Relaxed point defects in La3TaSe3S4 (P63)

Each is one defect in a periodic cell, named by the atoms that it adds and removes. Nearby atoms may have rearranged, and its site needn't be the most stable one. Unless it was free, the lattice is the bulk crystal's, which may come from another functional.

Ca in place of one La atom (CaLa17S24Se18Ta6, charge +1), loosely relaxed in r2SCAN:
66
Lattice="10.6398 0 0 5.3199 9.2143 0 0 0 18.0327" pbc="T T T"
S 6.974 3.619 0.123
S 10.625 6.122 0.267
Ta 4.998 2.92 1.038
Se 8.98 0.919 1.081
La 13.527 7.077 1.39
La 8.487 8.055 1.493
Se 2.301 1.75 1.643
Se 5.798 6.763 1.559
Ca 10.392 3.426 1.822
S 11.145 8.369 2.937
S 8.826 5.445 3.118
S 12.386 4.957 3.173
S 5.403 3.076 3.291
Ta 10.751 6.336 3.977
La 5.938 6.073 4.487
Se 14.146 7.775 4.519
La 7.629 1.243 4.639
La 2.639 2.137 4.581
Se 10.311 2.411 4.624
Se 7.821 8.373 4.588
S 5.068 1.128 6.144
S 7.359 3.93 6.083
S 3.731 4.482 6.052
S 10.74 6.281 6.261
Ta 5.38 3.22 7.014
La 10.132 3.27 7.506
La 13.461 7.167 7.482
La 8.422 8.101 7.526
Se 8.323 0.909 7.6
Se 1.964 1.62 7.619
Se 5.768 6.78 7.591
S 12.278 4.85 9.043
S 8.734 5.422 9.079
S 10.955 8.281 9.079
S 5.31 3.151 9.293
Ta 10.68 6.191 9.984
La 7.494 1.15 10.53
La 2.492 2.085 10.517
Se 10.189 2.42 10.545
La 5.818 6.015 10.505
Se 13.963 7.606 10.613
Se 7.617 8.351 10.616
S 7.248 3.842 12.034
S 4.922 1.075 12.1
S 3.56 4.379 12.077
S 10.602 6.113 12.277
Ta 5.264 3.154 12.981
La 9.999 3.267 13.35
La 13.354 7.054 13.538
La 8.258 8.027 13.522
Se 8.29 0.854 13.585
Se 5.673 6.593 13.62
Se 1.735 1.514 13.69
S 10.874 8.129 14.984
S 11.996 4.649 15.218
S 8.545 5.146 15.175
S 5.164 3.026 15.263
Ta 10.438 6.117 16.036
La 7.314 1.096 16.404
Se 13.969 7.568 16.504
La 2.467 1.972 16.552
La 5.801 5.85 16.578
Se 7.7 8.203 16.6
Se 10.056 1.99 17.251
S 4.973 0.829 18.027
S 3.559 4.424 18.03

Ca in place of one La atom (CaLa17S24Se18Ta6, atomic moments summing to 0.6 μB), relaxed in r2SCAN:
66
Lattice="10.6398 0 0 5.3199 9.2143 0 0 0 18.0327" pbc="T T T"
S 4.967 0.981 0.025
S 7.294 3.857 0.042
S 3.738 4.355 0.09
S 10.695 6.223 0.245
Ta 5.384 3.026 0.97
Ca 10.071 3.164 1.545
La 13.437 7.147 1.543
La 8.456 8.037 1.513
Se 8.171 0.919 1.581
Se 1.859 1.518 1.574
Se 5.76 6.808 1.57
S 12.324 4.801 3.016
S 8.646 5.328 3.02
S 10.967 8.109 3.123
S 5.31 3.075 3.258
Ta 10.622 6.005 3.958
La 7.582 1.198 4.507
La 2.514 2.113 4.492
La 5.914 5.999 4.503
Se 10.229 2.537 4.626
Se 14.117 7.687 4.571
Se 7.661 8.366 4.595
S 5.016 1.014 6.042
S 3.704 4.421 6.042
S 7.274 3.853 6.097
S 10.662 6.115 6.248
Ta 5.31 3.083 6.981
La 10.113 3.231 7.536
La 13.456 7.134 7.498
La 8.406 8.085 7.507
Se 8.313 0.875 7.598
Se 1.983 1.631 7.603
Se 5.754 6.789 7.61
S 10.975 8.235 9.039
S 12.273 4.842 9.079
S 8.7 5.383 9.09
S 5.326 3.098 9.268
Ta 10.649 6.174 9.989
La 7.582 1.145 10.514
La 2.538 2.111 10.531
La 5.883 6.014 10.531
Se 10.237 2.427 10.622
Se 14.023 7.611 10.604
Se 7.689 8.361 10.598
S 5.002 1.005 12.053
S 7.298 3.864 12.087
S 3.718 4.396 12.092
S 10.65 6.141 12.276
Ta 5.351 3.067 12.991
La 13.438 7.122 13.531
La 8.406 8.092 13.519
Se 8.271 0.876 13.595
Se 1.947 1.614 13.634
La 10.093 3.214 13.56
Se 5.75 6.812 13.615
S 10.989 8.238 15.041
S 12.248 4.863 15.129
S 8.666 5.358 15.103
S 5.309 3.087 15.273
Ta 10.605 6.193 16.009
La 7.547 1.141 16.525
La 5.893 5.984 16.541
La 2.491 2.094 16.585
Se 10.191 2.437 16.618
Se 14.076 7.645 16.621
Se 7.734 8.317 16.605

Ca in place of one La atom (CaLa35S48Se36Ta12, charge -1), relaxed in r2SCAN:
132
Lattice="10.6398 0 -12.0218 -5.3199 9.2143 -12.0218 5.3199 9.2143 12.0218" pbc="T T T"
La 2.802 7.125 -16.515
La 8.385 8.083 -16.506
La 4.773 12.43 -16.513
Se 5.739 6.752 -16.434
Se 2.962 10.079 -16.428
Se 7.267 10.819 -16.422
S 8.673 5.4 -14.96
S 0.321 8.209 -14.973
S 6.948 14.035 -14.965
La 5.867 5.98 -13.502
La 2.248 10.345 -13.512
La 7.834 11.301 -13.503
Se 3.381 7.608 -13.427
Se 7.652 8.352 -13.422
Se 4.894 11.669 -13.417
S 7.23 3.827 -11.957
S 3.674 4.385 -11.969
S -0.317 10.201 -11.987
S 10.312 10.217 -11.965
S 9.012 13.598 -11.96
S 1.938 13.032 -11.948
S -0.005 6.132 -11.762
S 10.651 6.203 -11.767
S 5.315 15.353 -11.764
Ta 5.299 3.054 -11.043
Ta -0.021 12.263 -11.041
Ta 10.641 12.283 -11.037
Ca 10.115 3.176 -10.461
La 2.799 7.11 -10.502
La -2.256 8.101 -10.501
La 8.399 8.059 -10.499
La 4.762 12.429 -10.5
La 8.122 16.363 -10.501
Se 8.281 0.866 -10.433
Se 5.733 6.772 -10.429
Se 2.972 10.068 -10.423
Se -3.367 10.81 -10.418
Se 7.245 10.811 -10.422
Se 11.062 15.966 -10.422
S 1.614 4.823 -8.953
S 8.662 5.34 -8.99
S 0.323 8.208 -8.96
S 6.945 14.042 -8.961
S 3.364 14.597 -8.958
S 10.956 8.149 -8.932
S 5.301 3.076 -8.754
S 0.017 12.286 -8.755
S 10.638 12.285 -8.752
Ta 10.618 6.055 -8.054
Ta -0.014 6.142 -8.029
Ta 5.317 15.359 -8.037
La 7.597 1.165 -7.533
La 5.89 5.978 -7.51
La 2.252 10.334 -7.502
La -2.811 11.315 -7.521
La 7.831 11.304 -7.505
La 11.189 15.212 -7.496
Se 10.234 2.483 -7.376
Se 3.395 7.601 -7.418
Se -2.967 8.343 -7.406
Se 7.649 8.355 -7.422
Se 4.891 11.673 -7.416
Se 8.707 16.83 -7.415
S 5.003 0.998 -5.97
S 3.698 4.385 -5.952
S -0.321 10.212 -5.963
S 10.306 10.208 -5.964
S -1.625 13.606 -5.957
S 9.007 13.597 -5.952
S 7.277 3.832 -5.938
S 1.952 13.038 -5.947
S 12.589 13.041 -5.947
S 10.634 6.118 -5.761
S 5.316 15.352 -5.751
S -0.005 6.133 -5.747
Ta 5.323 3.06 -5.029
Ta -0.007 12.28 -5.032
Ta 10.636 12.275 -5.032
La -0.566 3.21 -4.46
La 2.802 7.11 -4.492
La 13.44 7.115 -4.498
La 8.39 8.074 -4.503
La 4.757 12.433 -4.489
La 3.067 17.311 -4.488
Se 1.932 1.612 -4.412
Se 5.743 6.755 -4.413
Se 2.964 10.073 -4.414
Se 13.59 10.069 -4.412
Se 7.24 10.814 -4.418
Se 0.427 15.969 -4.415
S 0.323 8.216 -2.956
S 10.958 8.206 -2.955
S 6.941 14.037 -2.95
S 1.629 4.834 -2.942
S 8.68 5.38 -2.941
S 3.361 14.597 -2.945
S 10.631 12.278 -2.751
S 5.309 3.07 -2.746
S 0.001 12.287 -2.746
Ta -0.005 6.15 -2.013
Ta 10.636 6.139 -2.027
Ta 5.314 15.356 -2.023
La 2.458 2.107 -1.451
La 5.874 5.985 -1.484
La 2.244 10.332 -1.485
La 12.911 10.356 -1.455
La 7.829 11.302 -1.493
La 0.551 15.21 -1.486
Se -0.451 2.503 -1.404
Se 3.408 7.616 -1.414
Se 14.026 7.597 -1.414
Se 7.665 8.347 -1.412
Se 4.888 11.668 -1.404
Se 2.348 17.562 -1.411
S 10.297 10.203 0.04
S 3.695 4.394 0.054
S 1.953 13.04 0.06
La 2.788 7.103 1.521
La 8.389 8.087 1.515
La 4.753 12.426 1.528
Se 5.744 6.766 1.595
Se 2.952 10.071 1.602
Se 7.239 10.818 1.597
S 1.652 4.809 3.044
S 10.954 8.213 3.064
S 3.357 14.592 3.068
La 5.878 5.992 4.518
La 2.247 10.33 4.529
La 7.828 11.31 4.528
Se 3.424 7.625 4.605
Se 7.67 8.352 4.604
Se 4.884 11.669 4.608
